Relaxed structures from a DFT study of the bcc W(110) / 2 atomic planes of hcp Ti(0001) / bcc W(110) junction

They can include metastable forms and reference structures, such as a clean host or a free molecule. Learned potentials proposed many of the starting structures, and made any amorphous part.

The stack (Ti28W150), relaxed in r2SCAN under constraints:
178
Lattice="7.764 0 0 0 13.6325 0 0 0 38" pbc="T T F"
W 3.882 0 6.5
W 6.47 0.909 6.5
W 1.294 1.818 6.5
W 3.882 2.727 6.5
W 6.47 3.635 6.5
W 1.294 4.544 6.5
W 3.882 5.453 6.5
W 6.47 6.362 6.5
W 1.294 7.271 6.5
W 3.882 8.179 6.5
W 6.47 9.088 6.5
W 1.294 9.997 6.5
W 3.882 10.906 6.5
W 6.47 11.815 6.5
W 1.294 12.724 6.5
W 0 0 8.747
W 2.588 0.909 8.747
W 5.176 1.818 8.747
W 0 2.727 8.747
W 2.588 3.635 8.747
W 5.176 4.544 8.747
W 0 5.453 8.747
W 2.588 6.362 8.747
W 5.176 7.271 8.747
W 0 8.179 8.747
W 2.588 9.088 8.747
W 5.176 9.997 8.747
W 0 10.906 8.747
W 2.588 11.815 8.747
W 5.176 12.724 8.747
W 6.469 0.904 10.998
W 1.296 1.813 10.997
W 3.885 2.722 10.992
W 6.471 3.632 10.995
W 1.292 4.539 10.989
W 3.88 5.451 10.991
W 6.469 6.362 10.99
W 1.293 7.273 10.994
W 3.881 8.183 10.991
W 6.467 9.09 10.998
W 1.287 9.999 10.995
W 3.877 10.906 11
W 6.465 11.815 11
W 1.29 12.722 11.002
W 3.881 13.63 11.001
W 2.59 0.906 13.24
W 5.178 1.817 13.241
W 0.002 2.721 13.228
W 2.595 3.632 13.224
W 5.179 4.543 13.224
W 0 5.459 13.224
W 2.584 6.363 13.207
W 5.174 7.264 13.222
W 7.754 8.177 13.235
W 2.574 9.085 13.235
W 5.165 9.997 13.237
W 7.752 10.9 13.246
W 2.579 11.811 13.244
W 5.168 12.721 13.246
W 7.761 13.629 13.241
W 1.322 4.535 15.404
W 3.833 8.186 15.416
W 3.882 0 15.486
W 6.479 0.909 15.472
W 1.315 1.823 15.466
W 3.906 2.739 15.475
W 6.508 3.64 15.453
W 3.882 5.453 15.457
W 6.463 6.36 15.471
W 1.288 7.254 15.501
W 6.415 9.069 15.474
W 1.256 9.977 15.481
W 3.852 10.897 15.486
W 6.446 11.806 15.474
W 1.283 12.72 15.476
Ti 0.014 0.027 17.723
Ti 2.602 0.995 17.73
Ti 5.243 1.847 17.721
Ti 0.108 2.824 17.718
Ti 2.744 3.906 17.713
Ti 5.497 4.598 17.719
Ti 0.47 5.631 17.704
Ti 4.552 7.011 17.693
Ti 2.362 8.887 17.733
Ti 7.716 10.88 17.709
Ti 2.544 11.791 17.713
Ti 7.345 8.114 17.807
Ti 5.069 9.842 17.768
Ti 5.174 12.667 17.75
Ti 1.523 7.092 20.015
Ti 6.267 0.58 20.092
Ti 1.091 1.547 20.099
Ti 3.695 2.539 20.072
Ti 6.325 3.416 20.109
Ti 1.153 4.327 20.113
Ti 3.8 5.365 20.054
Ti 6.507 6.32 20.089
Ti 4.317 8.195 20.129
Ti 0.635 9.576 20.118
Ti 3.372 10.608 20.103
Ti 6.125 11.301 20.109
Ti 0.997 12.383 20.104
Ti 3.626 13.36 20.101
W 2.39 0.665 22.35
W 4.986 1.574 22.336
W 7.585 2.486 22.347
W 2.422 3.4 22.348
W 5.017 4.309 22.336
W 7.612 5.229 22.341
W 2.454 6.137 22.347
W 7.581 7.952 22.321
W 4.962 12.467 22.347
W 5.036 7.02 22.406
W 2.406 8.846 22.351
W 4.987 9.754 22.365
W 7.547 10.671 22.418
W 2.361 11.566 22.369
W 7.554 13.383 22.356
W 6.279 0.668 24.582
W 1.108 1.578 24.581
W 3.701 2.486 24.576
W 6.29 3.396 24.578
W 1.117 4.307 24.576
W 3.704 5.21 24.585
W 6.295 6.122 24.588
W 1.115 7.03 24.587
W 3.696 7.943 24.6
W 6.285 8.844 24.615
W 1.105 9.748 24.598
W 3.69 10.664 24.598
W 6.274 11.575 24.598
W 1.103 12.486 24.594
W 3.692 13.39 24.581
W 2.401 0.673 26.824
W 4.99 1.58 26.821
W 7.58 2.488 26.82
W 2.406 3.395 26.822
W 4.994 4.304 26.822
W 7.583 5.21 26.827
W 2.403 6.12 26.824
W 4.989 7.027 26.831
W 7.577 7.937 26.828
W 2.401 8.847 26.833
W 4.991 9.759 26.831
W 7.578 10.67 26.833
W 2.399 11.577 26.827
W 4.985 12.488 26.83
W 7.574 13.396 26.825
W 6.285 0.672 29.075
W 1.109 1.581 29.075
W 3.697 2.49 29.075
W 6.285 3.399 29.075
W 1.109 4.307 29.075
W 3.697 5.216 29.075
W 6.285 6.125 29.075
W 1.109 7.034 29.075
W 3.697 7.943 29.075
W 6.285 8.852 29.075
W 1.109 9.76 29.075
W 3.697 10.669 29.075
W 6.285 11.578 29.075
W 1.109 12.487 29.075
W 3.697 13.396 29.075
W 2.403 0.672 31.322
W 4.991 1.581 31.322
W 7.579 2.49 31.322
W 2.403 3.399 31.322
W 4.991 4.307 31.322
W 7.579 5.216 31.322
W 2.403 6.125 31.322
W 4.991 7.034 31.322
W 7.579 7.943 31.322
W 2.403 8.852 31.322
W 4.991 9.76 31.322
W 7.579 10.669 31.322
W 2.403 11.578 31.322
W 4.991 12.487 31.322
W 7.579 13.396 31.322

The stack (Ti28W150), relaxed in r2SCAN under constraints:
178
Lattice="7.764 0 0 0 13.6325 0 0 0 38" pbc="T T F"
W 3.882 0 6.5
W 6.47 0.909 6.5
W 1.294 1.818 6.5
W 3.882 2.727 6.5
W 6.47 3.635 6.5
W 1.294 4.544 6.5
W 3.882 5.453 6.5
W 6.47 6.362 6.5
W 1.294 7.271 6.5
W 3.882 8.179 6.5
W 6.47 9.088 6.5
W 1.294 9.997 6.5
W 3.882 10.906 6.5
W 6.47 11.815 6.5
W 1.294 12.724 6.5
W 0 0 8.747
W 2.588 0.909 8.747
W 5.176 1.818 8.747
W 0 2.727 8.747
W 2.588 3.635 8.747
W 5.176 4.544 8.747
W 0 5.453 8.747
W 2.588 6.362 8.747
W 5.176 7.271 8.747
W 0 8.179 8.747
W 2.588 9.088 8.747
W 5.176 9.997 8.747
W 0 10.906 8.747
W 2.588 11.815 8.747
W 5.176 12.724 8.747
W 6.469 0.907 10.99
W 1.294 1.818 10.993
W 3.881 2.728 10.989
W 6.466 3.635 10.996
W 1.288 4.546 10.994
W 3.877 5.453 10.998
W 6.466 6.362 10.998
W 1.291 7.27 11.001
W 3.881 8.177 11.001
W 6.471 9.084 10.999
W 1.297 9.994 10.998
W 3.886 10.901 10.995
W 6.47 11.811 10.997
W 1.292 12.718 10.991
W 3.88 13.628 10.993
W 0.001 0.002 13.222
W 2.587 0.905 13.21
W 5.171 1.807 13.222
W 7.754 2.721 13.229
W 2.574 3.632 13.229
W 5.165 4.542 13.23
W 7.754 5.447 13.24
W 2.577 6.358 13.242
W 5.17 7.269 13.242
W 7.763 8.175 13.242
W 2.59 9.085 13.244
W 5.179 9.997 13.243
W 0.003 10.899 13.232
W 2.597 11.811 13.232
W 5.181 12.722 13.23
W 3.838 2.728 15.416
W 1.329 12.706 15.413
W 3.879 0.008 15.489
W 6.466 0.899 15.475
W 1.286 1.798 15.479
W 6.418 3.616 15.458
W 1.255 4.518 15.478
W 3.846 5.446 15.467
W 6.448 6.352 15.47
W 1.284 7.258 15.483
W 3.88 8.178 15.48
W 6.481 9.086 15.475
W 1.316 9.993 15.475
W 3.911 10.917 15.478
W 6.515 11.818 15.458
Ti 0.604 0.187 17.734
Ti 4.668 1.629 17.697
Ti 7.413 2.634 17.731
Ti 2.379 3.414 17.718
Ti 5.054 4.454 17.706
Ti 7.694 5.399 17.708
Ti 5.157 7.254 17.725
Ti 0.002 8.187 17.728
Ti 2.601 9.129 17.738
Ti 5.235 10.042 17.72
Ti 0.123 11.004 17.734
Ti 2.787 12.032 17.734
Ti 5.552 12.804 17.744
Ti 2.556 6.267 17.752
Ti 6.568 0.66 20.099
Ti 1.549 1.665 20.133
Ti 5.613 3.107 20.096
Ti 0.665 4.123 20.086
Ti 3.43 4.895 20.096
Ti 6.094 5.923 20.096
Ti 0.983 6.885 20.11
Ti 3.616 7.798 20.092
Ti 6.216 8.74 20.103
Ti 1.06 9.674 20.105
Ti 3.662 10.66 20.078
Ti 6.287 11.528 20.123
Ti 1.163 12.473 20.124
Ti 3.838 13.513 20.113
W 2.338 3.287 22.342
W 4.932 9.668 22.347
W 2.379 0.566 22.414
W 4.931 1.496 22.351
W 7.515 2.395 22.355
W 4.888 4.221 22.417
W 7.466 5.108 22.373
W 2.306 6.009 22.352
W 4.9 6.934 22.355
W 7.499 7.84 22.355
W 2.336 8.748 22.351
W 7.533 10.574 22.36
W 2.371 11.481 22.363
W 4.962 12.408 22.352
W 7.562 13.31 22.372
W 6.227 0.574 24.601
W 1.046 1.488 24.608
W 3.631 2.39 24.62
W 6.217 3.293 24.608
W 1.037 4.206 24.6
W 3.621 5.116 24.598
W 6.214 6.028 24.598
W 1.039 6.93 24.587
W 3.627 7.843 24.586
W 6.219 8.752 24.588
W 1.048 9.659 24.588
W 3.64 10.569 24.588
W 6.228 11.481 24.59
W 1.053 12.385 24.601
W 3.644 13.296 24.601
W 2.338 0.569 26.841
W 4.925 1.48 26.837
W 7.514 2.391 26.84
W 2.339 3.302 26.837
W 4.927 4.212 26.839
W 7.513 5.119 26.834
W 2.333 6.029 26.836
W 4.922 6.936 26.832
W 7.512 7.846 26.831
W 2.338 8.753 26.829
W 4.928 9.66 26.83
W 7.517 10.568 26.832
W 2.343 11.477 26.832
W 4.932 12.384 26.836
W 7.517 13.295 26.834
W 6.222 0.575 29.084
W 1.046 1.484 29.084
W 3.634 2.393 29.084
W 6.222 3.302 29.084
W 1.046 4.21 29.084
W 3.634 5.119 29.084
W 6.222 6.028 29.084
W 1.046 6.937 29.084
W 3.634 7.846 29.084
W 6.222 8.755 29.084
W 1.046 9.663 29.084
W 3.634 10.572 29.084
W 6.222 11.481 29.084
W 1.046 12.39 29.084
W 3.634 13.299 29.084
W 2.34 0.575 31.33
W 4.928 1.484 31.33
W 7.516 2.393 31.33
W 2.34 3.302 31.33
W 4.928 4.21 31.33
W 7.516 5.119 31.33
W 2.34 6.028 31.33
W 4.928 6.937 31.33
W 7.516 7.846 31.33
W 2.34 8.755 31.33
W 4.928 9.663 31.33
W 7.516 10.572 31.33
W 2.34 11.481 31.33
W 4.928 12.39 31.33
W 7.516 13.299 31.33

The stack (Ti28W150), relaxed in r2SCAN under constraints:
178
Lattice="7.764 0 0 0 13.6325 0 0 0 38" pbc="T T F"
W 3.882 0 6.5
W 6.47 0.909 6.5
W 1.294 1.818 6.5
W 3.882 2.727 6.5
W 6.47 3.635 6.5
W 1.294 4.544 6.5
W 3.882 5.453 6.5
W 6.47 6.362 6.5
W 1.294 7.271 6.5
W 3.882 8.179 6.5
W 6.47 9.088 6.5
W 1.294 9.997 6.5
W 3.882 10.906 6.5
W 6.47 11.815 6.5
W 1.294 12.724 6.5
W 0 0 8.747
W 2.588 0.909 8.747
W 5.176 1.818 8.747
W 0 2.727 8.747
W 2.588 3.635 8.747
W 5.176 4.544 8.747
W 0 5.453 8.747
W 2.588 6.362 8.747
W 5.176 7.271 8.747
W 0 8.179 8.747
W 2.588 9.088 8.747
W 5.176 9.997 8.747
W 0 10.906 8.747
W 2.588 11.815 8.747
W 5.176 12.724 8.747
W 3.881 0.005 10.997
W 6.465 0.915 10.996
W 1.291 1.822 11.001
W 3.88 2.73 11.003
W 6.469 3.635 11.005
W 1.295 4.542 11.005
W 3.883 5.449 11.002
W 6.474 6.357 11
W 1.3 7.265 10.993
W 3.884 8.176 10.995
W 6.47 9.082 10.987
W 1.294 9.995 10.989
W 3.883 10.907 10.986
W 6.47 11.818 10.99
W 1.295 12.731 10.989
W 7.752 0.004 13.228
W 2.584 0.916 13.236
W 0.008 5.451 13.247
W 2.593 6.361 13.247
W 5.181 7.266 13.228
W 0.012 8.178 13.222
W 2.595 9.088 13.221
W 5.178 10.004 13.215
W 0.001 10.907 13.196
W 2.588 11.812 13.215
W 5.17 12.727 13.228
W 5.173 1.817 13.255
W 7.759 2.727 13.256
W 2.585 3.637 13.255
W 5.179 4.541 13.252
W 6.502 9.089 15.395
W 1.261 12.726 15.396
W 6.435 0.896 15.5
W 1.26 1.811 15.486
W 3.866 2.722 15.503
W 6.473 3.632 15.499
W 1.301 4.546 15.506
W 3.896 5.459 15.479
W 6.498 6.376 15.467
W 1.327 7.291 15.482
W 3.925 8.19 15.451
W 1.295 10.008 15.457
W 3.882 10.908 15.456
W 6.471 11.805 15.469
W 3.841 13.622 15.46
Ti 2.43 0.74 17.709
Ti 5.227 4.632 17.714
Ti 0.03 5.58 17.717
Ti 5.302 7.412 17.721
Ti 0.169 8.49 17.7
Ti 2.922 9.149 17.718
Ti 5.655 10.209 17.692
Ti 2.071 11.585 17.699
Ti 7.58 13.312 17.689
Ti 5.043 1.812 17.804
Ti 7.734 2.666 17.787
Ti 2.635 3.57 17.798
Ti 2.683 6.39 17.75
Ti 4.827 12.669 17.752
Ti 1.202 10.009 20.035
Ti 3.867 10.913 20.046
Ti 6.559 11.767 20.029
Ti 4.021 0.267 20.144
Ti 6.774 0.91 20.081
Ti 1.766 1.994 20.134
Ti 5.946 3.37 20.141
Ti 0.915 4.43 20.116
Ti 3.668 5.089 20.133
Ti 6.3 6.167 20.113
Ti 1.155 7.189 20.083
Ti 3.807 7.999 20.117
Ti 6.374 8.947 20.119
Ti 1.408 12.839 20.124
W 2.536 9.033 22.327
W 5.128 9.947 22.334
W 7.736 10.858 22.33
W 2.577 11.768 22.348
W 5.167 12.684 22.333
W 2.577 0.853 22.437
W 5.131 1.774 22.365
W 7.719 2.671 22.377
W 2.543 3.571 22.376
W 5.099 4.491 22.438
W 7.677 5.389 22.382
W 2.511 6.289 22.351
W 5.104 7.204 22.366
W 7.706 8.12 22.354
W 7.76 13.589 22.374
W 6.431 0.851 24.605
W 1.249 1.767 24.618
W 3.837 2.672 24.638
W 6.423 3.575 24.618
W 1.242 4.491 24.612
W 3.825 5.401 24.611
W 6.42 6.313 24.605
W 1.244 7.217 24.586
W 3.83 8.128 24.586
W 6.422 9.037 24.581
W 1.252 9.942 24.578
W 3.842 10.851 24.578
W 6.428 11.762 24.578
W 1.253 12.662 24.597
W 3.849 13.575 24.605
W 2.542 0.846 26.844
W 5.13 1.759 26.843
W 7.718 2.67 26.847
W 2.542 3.582 26.844
W 5.13 4.495 26.846
W 7.716 5.402 26.838
W 2.536 6.312 26.84
W 5.127 7.221 26.833
W 7.717 8.129 26.831
W 2.541 9.035 26.828
W 5.131 9.942 26.828
W 7.72 10.848 26.83
W 2.545 11.755 26.832
W 5.135 12.662 26.837
W 7.719 13.572 26.836
W 6.423 0.852 29.086
W 1.247 1.761 29.086
W 3.835 2.67 29.086
W 6.423 3.578 29.086
W 1.247 4.487 29.086
W 3.835 5.396 29.086
W 6.423 6.305 29.086
W 1.247 7.214 29.086
W 3.835 8.123 29.086
W 6.423 9.031 29.086
W 1.247 9.94 29.086
W 3.835 10.849 29.086
W 6.423 11.758 29.086
W 1.247 12.667 29.086
W 3.835 13.576 29.086
W 2.541 0.852 31.333
W 5.129 1.761 31.333
W 7.717 2.67 31.333
W 2.541 3.578 31.333
W 5.129 4.487 31.333
W 7.717 5.396 31.333
W 2.541 6.305 31.333
W 5.129 7.214 31.333
W 7.717 8.123 31.333
W 2.541 9.031 31.333
W 5.129 9.94 31.333
W 7.717 10.849 31.333
W 2.541 11.758 31.333
W 5.129 12.667 31.333
W 7.717 13.576 31.333

One of the parted halves (Ti28W75), relaxed in r2SCAN with the first 30 atoms held:
103
Lattice="7.764 0 0 0 13.6325 0 0 0 38" pbc="T T F"
W 3.882 0 6.5
W 6.47 0.909 6.5
W 1.294 1.818 6.5
W 3.882 2.727 6.5
W 6.47 3.635 6.5
W 1.294 4.544 6.5
W 3.882 5.453 6.5
W 6.47 6.362 6.5
W 1.294 7.271 6.5
W 3.882 8.179 6.5
W 6.47 9.088 6.5
W 1.294 9.997 6.5
W 3.882 10.906 6.5
W 6.47 11.815 6.5
W 1.294 12.724 6.5
W 0 0 8.747
W 2.588 0.909 8.747
W 5.176 1.818 8.747
W 0 2.727 8.747
W 2.588 3.635 8.747
W 5.176 4.544 8.747
W 0 5.453 8.747
W 2.588 6.362 8.747
W 5.176 7.271 8.747
W 0 8.179 8.747
W 2.588 9.088 8.747
W 5.176 9.997 8.747
W 0 10.906 8.747
W 2.588 11.815 8.747
W 5.176 12.724 8.747
W 3.883 -0.001 10.997
W 6.47 0.908 10.998
W 1.295 1.816 10.996
W 3.883 2.724 10.994
W 6.471 3.635 10.996
W 1.294 4.542 10.992
W 3.882 5.454 10.994
W 6.47 6.364 10.99
W 1.294 7.272 10.998
W 3.881 8.182 10.993
W 6.469 9.09 10.999
W 1.292 9.999 10.995
W 3.881 10.907 11
W 6.469 11.816 10.998
W 1.294 12.723 11
W 0.002 0 13.239
W 2.594 0.911 13.237
W 5.177 1.814 13.236
W 0.002 2.723 13.231
W 2.592 3.637 13.227
W 5.174 4.537 13.219
W 7.762 5.454 13.229
W 2.583 6.363 13.224
W 5.17 7.268 13.232
W 7.759 8.181 13.232
W 2.585 9.088 13.239
W 5.173 9.997 13.237
W 7.761 10.906 13.24
W 2.593 11.82 13.235
W 5.176 12.724 13.245
W 1.292 4.552 15.436
W 6.449 6.354 15.429
W 3.858 8.171 15.443
W 1.289 10.003 15.447
W 3.899 0.005 15.481
W 6.478 0.902 15.486
W 1.304 1.824 15.461
W 3.89 2.729 15.472
W 6.465 3.613 15.455
W 3.863 5.446 15.464
W 1.276 7.275 15.502
W 6.46 9.077 15.488
W 3.885 10.91 15.482
W 6.469 11.809 15.473
W 1.301 12.733 15.468
Ti 7.735 5.403 17.596
Ti 2.601 9.14 17.65
Ti 2.612 1.051 17.749
Ti 2.595 3.858 17.713
Ti 4.997 7.104 17.665
Ti 0.037 10.873 17.729
Ti 2.561 11.905 17.746
Ti 0.051 2.722 17.753
Ti 5.244 4.456 17.752
Ti 7.654 8.146 17.796
Ti 5.194 9.877 17.803
Ti 5.22 12.625 17.808
Ti 0.069 13.606 17.779
Ti 5.25 1.742 17.876
Ti 2.32 6.553 18.047
Ti 6.455 6.255 19.821
Ti 4.056 8.285 19.844
Ti 3.583 2.625 19.942
Ti 1.129 4.43 19.885
Ti 1.154 9.344 19.913
Ti 6.26 11.05 19.933
Ti 3.648 13.415 19.872
Ti 6.344 0.326 20.022
Ti 1.04 1.514 19.995
Ti 6.341 3.385 20
Ti 4.009 5.258 20.028
Ti 1.029 12.211 20.049
Ti 3.42 10.797 20.186

One of the parted halves (Ti28W75, net moment 14.3 μB), relaxed in r2SCAN with the first 30 atoms held:
103
Lattice="7.764 0 0 0 13.6325 0 0 0 38" pbc="T T F"
W 3.882 0 6.5
W 6.47 0.909 6.5
W 1.294 1.818 6.5
W 3.882 2.727 6.5
W 6.47 3.635 6.5
W 1.294 4.544 6.5
W 3.882 5.453 6.5
W 6.47 6.362 6.5
W 1.294 7.271 6.5
W 3.882 8.179 6.5
W 6.47 9.088 6.5
W 1.294 9.997 6.5
W 3.882 10.906 6.5
W 6.47 11.815 6.5
W 1.294 12.724 6.5
W 0 0 8.747
W 2.588 0.909 8.747
W 5.176 1.818 8.747
W 0 2.727 8.747
W 2.588 3.635 8.747
W 5.176 4.544 8.747
W 0 5.453 8.747
W 2.588 6.362 8.747
W 5.176 7.271 8.747
W 0 8.179 8.747
W 2.588 9.088 8.747
W 5.176 9.997 8.747
W 0 10.906 8.747
W 2.588 11.815 8.747
W 5.176 12.724 8.747
W 3.883 0 10.995
W 6.47 0.909 10.997
W 1.294 1.817 10.996
W 3.882 2.725 10.993
W 6.47 3.635 10.995
W 1.294 4.543 10.994
W 3.881 5.454 10.996
W 6.47 6.363 10.993
W 1.294 7.271 10.997
W 3.882 8.181 10.995
W 6.469 9.089 10.998
W 1.293 9.998 10.995
W 3.882 10.906 10.998
W 6.47 11.816 10.998
W 1.294 12.724 10.998
W 0.003 0 13.235
W 2.594 0.913 13.232
W 5.176 1.814 13.232
W 0 2.725 13.229
W 2.587 3.639 13.23
W 5.168 4.537 13.225
W 7.759 5.454 13.231
W 2.584 6.362 13.232
W 5.168 7.267 13.234
W 7.762 8.181 13.231
W 2.59 9.089 13.238
W 5.176 9.998 13.239
W 0.002 10.908 13.237
W 2.596 11.821 13.232
W 5.179 12.723 13.24
W 6.451 6.352 15.44
W 3.898 0.002 15.477
W 6.47 0.895 15.477
W 1.296 1.828 15.456
W 3.877 2.729 15.477
W 6.456 3.621 15.455
W 1.292 4.555 15.46
W 3.858 5.447 15.475
W 1.288 7.277 15.487
W 3.87 8.174 15.458
W 6.468 9.085 15.471
W 1.303 10.007 15.453
W 3.896 10.912 15.475
W 6.479 11.81 15.483
W 1.302 12.735 15.461
Ti 7.7 5.426 17.647
Ti 2.602 1.061 17.721
Ti 7.763 2.744 17.682
Ti 5.174 4.396 17.747
Ti 5.066 7.1 17.699
Ti 7.699 8.185 17.706
Ti 2.622 9.186 17.707
Ti 2.613 11.955 17.733
Ti 0.05 0.016 17.769
Ti 5.226 1.699 17.836
Ti 2.542 3.804 17.814
Ti 5.24 9.862 17.809
Ti 0.102 10.905 17.767
Ti 5.247 12.588 17.874
Ti 2.397 6.548 17.971
Ti 6.667 6.674 19.905
Ti 1.118 9.281 19.934
Ti 1.158 1.759 19.952
Ti 6.481 3.484 19.994
Ti 1.245 4.818 20.011
Ti 4.088 5.5 20.003
Ti 4.224 8.338 19.959
Ti 3.539 10.81 19.985
Ti 6.355 10.98 20.042
Ti 1.063 12.392 20.012
Ti 3.657 13.55 20.01
Ti 6.383 0.459 20.068
Ti 3.823 2.704 20.066

One of the parted halves (W75), relaxed in r2SCAN with the first 30 atoms held:
75
Lattice="7.764 0 0 0 13.6325 0 0 0 38" pbc="T T F"
W 6.285 0.672 29.075
W 1.109 1.581 29.075
W 3.697 2.49 29.075
W 6.285 3.399 29.075
W 1.109 4.307 29.075
W 3.697 5.216 29.075
W 6.285 6.125 29.075
W 1.109 7.034 29.075
W 3.697 7.943 29.075
W 6.285 8.852 29.075
W 1.109 9.76 29.075
W 3.697 10.669 29.075
W 6.285 11.578 29.075
W 1.109 12.487 29.075
W 3.697 13.396 29.075
W 2.403 0.672 31.322
W 4.991 1.581 31.322
W 7.579 2.49 31.322
W 2.403 3.399 31.322
W 4.991 4.307 31.322
W 7.579 5.216 31.322
W 2.403 6.125 31.322
W 4.991 7.034 31.322
W 7.579 7.943 31.322
W 2.403 8.852 31.322
W 4.991 9.76 31.322
W 7.579 10.669 31.322
W 2.403 11.578 31.322
W 4.991 12.487 31.322
W 7.579 13.396 31.322
W 2.402 0.672 22.411
W 4.99 1.581 22.412
W 7.579 2.49 22.411
W 2.402 3.399 22.411
W 4.991 4.307 22.411
W 7.579 5.216 22.412
W 2.402 6.125 22.412
W 4.991 7.034 22.412
W 7.579 7.942 22.411
W 2.403 8.852 22.411
W 4.991 9.76 22.412
W 7.579 10.669 22.412
W 2.402 11.578 22.412
W 4.991 12.487 22.411
W 7.579 13.395 22.411
W 6.285 0.672 24.578
W 1.109 1.581 24.578
W 3.697 2.49 24.578
W 6.285 3.399 24.578
W 1.109 4.307 24.578
W 3.697 5.216 24.578
W 6.285 6.125 24.578
W 1.109 7.034 24.578
W 3.697 7.943 24.578
W 6.285 8.852 24.578
W 1.109 9.76 24.578
W 3.697 10.669 24.578
W 6.285 11.578 24.578
W 1.109 12.487 24.578
W 3.697 13.396 24.578
W 2.402 0.672 26.828
W 4.991 1.581 26.828
W 7.578 2.49 26.828
W 2.403 3.399 26.829
W 4.991 4.308 26.828
W 7.579 5.216 26.828
W 2.403 6.125 26.828
W 4.991 7.034 26.828
W 7.579 7.943 26.828
W 2.403 8.852 26.828
W 4.991 9.76 26.828
W 7.579 10.669 26.828
W 2.403 11.578 26.828
W 4.991 12.487 26.828
W 7.579 13.396 26.828
